Relaxed surfaces of Ti5Sn2H8 (P4/mmm)

Miller indices refer to the conventional cell with roughly a = 3.1 Å, c = 15.9 Å. A slab's termination, or an adsorbate's site, needn't be the most stable one. Unless it was free, the lattice is the bulk crystal's, which may come from another functional.

A (001) slab (8 H, 2 Sn and 5 Ti atoms), relaxed in r2SCAN:
15
Lattice="3.2001 0 0 0 3.2001 0 0 0 26.7312" pbc="T T F"
Sn 1.6 1.6 7.148
Ti 0 0 9.188
H 1.6 0 10.193
H 0 1.6 10.193
Ti 1.6 1.6 11.289
H 1.6 0 12.321
H 0 1.6 12.321
Ti 0 0 13.366
H 1.6 0 14.41
H 0 1.6 14.41
Ti 1.6 1.6 15.442
H 1.6 0 16.538
H 0 1.6 16.538
Ti 0 0 17.544
Sn 1.6 1.6 19.583
